Relaxed structures from a DFT study of CH3CCHCCH3 adsorbed on Co/Si-terminated CoSi2(110)

They can include metastable forms and reference structures, such as a clean host or a free molecule. Learned potentials proposed many of the starting structures, and made any amorphous part.

A slab (C5Co30H7Si60), relaxed in rev-vdW-DF2 with the first 54 atoms held:
102
Lattice="11.3475 0 0 -3.7825 10.6985 0 0 0 25" pbc="T T F"
Co 0 0 6
Si 6.935 0.446 6
Si 9.456 1.337 6
Co 5.043 1.783 6
Si 0.63 2.229 6
Si 3.152 3.12 6
Co -1.261 3.566 6
Si 5.674 4.012 6
Si 8.195 4.904 6
Co 3.783 5.349 6
Si -0.63 5.795 6
Si 1.891 6.687 6
Co -2.522 7.132 6
Si 4.413 7.578 6
Si 6.935 8.47 6
Co 2.522 8.915 6
Si -1.891 9.361 6
Si 0.63 10.253 6
Si 1.261 0.446 7.891
Co 8.195 0.892 7.891
Si 3.783 1.337 7.891
Si 6.304 2.229 7.891
Co 1.891 2.675 7.891
Si 8.826 3.12 7.891
Si 0 4.012 7.891
Co 6.935 4.458 7.891
Si 2.522 4.904 7.891
Si 5.043 5.795 7.891
Co 0.63 6.241 7.891
Si 7.565 6.687 7.891
Si -1.261 7.578 7.891
Co 5.674 8.024 7.891
Si 1.261 8.47 7.891
Si 3.782 9.361 7.891
Co -0.63 9.807 7.891
Si 6.304 10.253 7.891
Co 0 0 9.783
Si 6.935 0.446 9.783
Si 9.456 1.337 9.783
Co 5.043 1.783 9.783
Si 0.63 2.229 9.783
Si 3.152 3.12 9.783
Co -1.261 3.566 9.783
Si 5.674 4.012 9.783
Si 8.195 4.904 9.783
Co 3.783 5.349 9.783
Si -0.63 5.795 9.783
Si 1.891 6.687 9.783
Co -2.522 7.132 9.783
Si 4.413 7.578 9.783
Si 6.935 8.47 9.783
Co 2.522 8.915 9.783
Si -1.891 9.361 9.783
Si 0.63 10.253 9.783
Co 8.204 0.858 11.639
Si 3.787 1.294 11.642
Si 6.333 2.196 11.646
Co 0.634 6.232 11.597
Co 5.666 8.016 11.595
Co -0.619 9.789 11.628
Si 1.277 0.436 11.666
Si 8.803 3.097 11.654
Si -0.008 4.027 11.675
Si 7.558 6.714 11.676
Si -1.256 7.567 11.679
Si 1.284 8.461 11.697
Si 3.765 9.333 11.699
Si 6.327 10.237 11.691
Co 1.949 2.716 11.757
Co 6.863 4.463 11.76
Si 2.556 4.96 11.774
Si 4.973 5.821 11.778
Si 0.529 2.16 13.401
Si 8.315 4.956 13.4
Si 6.906 0.394 13.523
Si 9.441 1.325 13.527
Co 5.052 1.753 13.464
Co 10.06 3.553 13.513
Co -2.511 7.175 13.526
Si 6.893 8.459 13.542
Si -1.844 9.402 13.525
Si 0.665 10.224 13.543
Si 3.22 3.135 13.608
Si 5.606 3.98 13.608
Si -0.613 5.832 13.564
Si 1.694 6.707 13.566
Si 4.547 7.72 13.572
Co 2.543 8.839 13.601
Co -3.764 10.675 13.554
Co 3.69 5.596 13.821
C 2.872 4.126 15.166
C 5.25 4.974 15.163
H 0.696 4.036 15.396
H 7.006 6.261 15.396
C 3.971 4.803 15.749
C 1.614 4.076 15.997
C 6.254 5.731 15.996
H 1.629 3.163 16.619
H 6.8 5.017 16.637
H 5.761 6.471 16.647
H 1.54 4.948 16.667
H 3.784 5.33 16.697

A slab (C5Co30H7Si60), relaxed in rev-vdW-DF2 with the first 54 atoms held:
102
Lattice="11.3475 0 0 -3.7825 10.6985 0 0 0 25" pbc="T T F"
Co 0 0 6
Si 6.935 0.446 6
Si 9.456 1.337 6
Co 5.043 1.783 6
Si 0.63 2.229 6
Si 3.152 3.12 6
Co -1.261 3.566 6
Si 5.674 4.012 6
Si 8.195 4.904 6
Co 3.783 5.349 6
Si -0.63 5.795 6
Si 1.891 6.687 6
Co -2.522 7.132 6
Si 4.413 7.578 6
Si 6.935 8.47 6
Co 2.522 8.915 6
Si -1.891 9.361 6
Si 0.63 10.253 6
Si 1.261 0.446 7.891
Co 8.195 0.892 7.891
Si 3.783 1.337 7.891
Si 6.304 2.229 7.891
Co 1.891 2.675 7.891
Si 8.826 3.12 7.891
Si 0 4.012 7.891
Co 6.935 4.458 7.891
Si 2.522 4.904 7.891
Si 5.043 5.795 7.891
Co 0.63 6.241 7.891
Si 7.565 6.687 7.891
Si -1.261 7.578 7.891
Co 5.674 8.024 7.891
Si 1.261 8.47 7.891
Si 3.782 9.361 7.891
Co -0.63 9.807 7.891
Si 6.304 10.253 7.891
Co 0 0 9.783
Si 6.935 0.446 9.783
Si 9.456 1.337 9.783
Co 5.043 1.783 9.783
Si 0.63 2.229 9.783
Si 3.152 3.12 9.783
Co -1.261 3.566 9.783
Si 5.674 4.012 9.783
Si 8.195 4.904 9.783
Co 3.783 5.349 9.783
Si -0.63 5.795 9.783
Si 1.891 6.687 9.783
Co -2.522 7.132 9.783
Si 4.413 7.578 9.783
Si 6.935 8.47 9.783
Co 2.522 8.915 9.783
Si -1.891 9.361 9.783
Si 0.63 10.253 9.783
Co 1.917 2.707 11.613
Co 0.597 6.258 11.601
Co -0.631 9.797 11.595
Si 1.266 0.465 11.678
Co 8.202 0.858 11.677
Si 3.779 1.322 11.665
Si 6.313 2.203 11.661
Si 8.829 3.093 11.656
Si 0.015 4.019 11.658
Si 2.526 4.96 11.735
Si 4.99 5.79 11.733
Si 7.605 6.704 11.732
Si -1.311 7.586 11.742
Co 5.693 7.983 11.654
Si 1.268 8.474 11.69
Si 3.766 9.333 11.685
Si 6.34 10.249 11.685
Co 6.923 4.467 11.792
Si 6.854 0.413 13.495
Si 9.537 1.37 13.481
Co 5.012 1.755 13.513
Si 0.691 2.256 13.545
Si 3.132 3.1 13.515
Co -1.22 3.567 13.5
Si -0.601 5.794 13.536
Si -1.793 9.462 13.536
Co 0.047 0.014 13.573
Si 5.597 3.941 13.584
Si 8.286 4.874 13.589
Si 1.697 6.701 13.567
Si 4.463 7.735 13.561
Si 6.839 8.575 13.554
Co 2.51 8.874 13.585
Si 0.588 10.216 13.562
Co 3.705 5.52 13.703
Co 8.77 7.273 13.704
C 5.316 5.179 14.991
C 7.721 6.018 14.991
C 6.369 6.025 15.418
H -1.984 7.489 15.438
H 3.12 5.281 15.458
C 4.14 5.046 15.928
C 8.721 6.663 15.918
H 4.011 4.012 16.286
H -1.871 5.948 16.281
H 6.168 6.602 16.335
H 4.215 5.749 16.772
H 8.225 7.173 16.758
